Relaxed structures from a DFT study of the aqueous cleavage of the Ge-Si bond of Ge(SiH3)2F-SiH3 (a cluster model of SiGe) by F⁻; 3 further explicit waters

They can include metastable forms and fragments. Learned potentials proposed many of the starting structures.

The reactants' complex (2 F, 1 Ge, 15 H, 3 O and 3 Si atoms, charge -1, singlet), relaxed in B3LYP-D4 in a continuum of water:
24
pbc="F F F"
F 0.78 3.402 -0.039
Ge 0.825 1.531 -0.175
Si 3.173 1.114 0.052
Si -0.121 1.233 -2.353
Si -0.532 0.984 1.727
F -1.237 -2.299 -0.037
O -1.364 -3.026 2.454
O 0.954 -1.074 -0.396
O -3.461 -1.16 -0.739
H 3.915 2.401 0.111
H 3.667 0.33 -1.108
H 3.441 0.352 1.299
H -1.386 0.461 -2.266
H -0.41 2.555 -2.969
H 0.831 0.498 -3.225
H -0.498 2.134 2.669
H -1.939 0.741 1.324
H -0.006 -0.218 2.419
H -0.947 -2.307 2.952
H -1.31 -2.733 1.502
H 0.084 -1.572 -0.285
H 1.342 -1.406 -1.219
H -2.594 -1.581 -0.48
H -3.207 -0.358 -1.218

The products' complex (2 F, 1 Ge, 15 H, 3 O and 3 Si atoms, charge -1, singlet), relaxed in B3LYP-D4 in a continuum of water:
24
pbc="F F F"
F -2.152 -1.099 -1.416
Ge -0.799 -0.661 -0.059
Si 0.596 0.347 -1.729
Si -2.475 0.32 1.345
Si -0.124 3.578 0.65
F 0.573 -0.463 1.348
O -0.564 -2.483 0.151
O 3.034 -1.337 0.694
O 1.821 -3.423 -0.776
H 1.288 -0.725 -2.493
H -0.236 1.137 -2.672
H 1.617 1.245 -1.131
H -3.46 1.077 0.531
H -3.192 -0.768 2.063
H -1.881 1.239 2.35
H -0.94 2.66 -0.182
H -1.026 4.403 1.491
H 0.675 4.458 -0.237
H -1.245 -2.922 -0.385
H 0.78 2.785 1.515
H 2.175 -0.962 0.991
H 2.753 -2.1 0.143
H 0.935 -3.099 -0.47
H 1.847 -3.21 -1.721

An intermediate (2 F, 1 Ge, 15 H, 3 O and 3 Si atoms, charge -1, singlet), relaxed in B3LYP-D4 in a continuum of water:
24
pbc="F F F"
F 1.691 -2.396 -2.14
Ge 0.719 -1.362 -0.869
Si 1.204 0.816 -1.721
Si -1.464 -2.249 -1.264
Si 1.836 -2.073 1.12
F -0.457 -0.093 0.655
O -0.991 3.61 1.118
O 0.71 1.648 2.214
O -2.399 1.487 -0.099
H -0.053 1.492 -2.135
H 1.866 1.643 -0.68
H 2.104 0.743 -2.904
H -1.42 -3.374 -2.237
H -2.356 -1.195 -1.813
H -2.053 -2.75 0.005
H 2.576 -0.941 1.734
H 0.848 -2.581 2.107
H 2.808 -3.161 0.828
H -1.558 2.969 0.634
H -0.345 3.024 1.571
H 0.48 1.419 3.127
H 0.287 0.941 1.656
H -2.352 1.534 -1.065
H -1.681 0.849 0.157

An intermediate (2 F, 1 Ge, 15 H, 3 O and 3 Si atoms, charge -1, singlet), relaxed in B3LYP-D4 in a continuum of water:
24
pbc="F F F"
F 0.665 1.868 1.389
Ge 1.16 0.522 0.249
Si 0.039 0.714 -1.858
Si 2.445 -1.132 1.404
Si 0.158 -2.887 -1.044
F 2.663 1.514 -0.306
O -1.555 3.3 0.634
O -2.981 0.953 0.642
O -0.734 -0.498 1.182
H 0.801 -0.082 -2.849
H -1.371 0.276 -1.8
H 0.097 2.149 -2.25
H 1.608 -2.057 2.198
H 3.374 -0.401 2.309
H 3.243 -1.874 0.399
H -0.779 -3.171 -2.216
H 1.464 -2.948 -1.828
H 0.207 -4.307 -0.484
H -0.704 2.901 0.91
H -1.388 3.653 -0.254
H -2.557 1.846 0.617
H -3.585 0.981 1.399
H -1.584 -0.029 0.973
H -0.686 -1.294 0.582
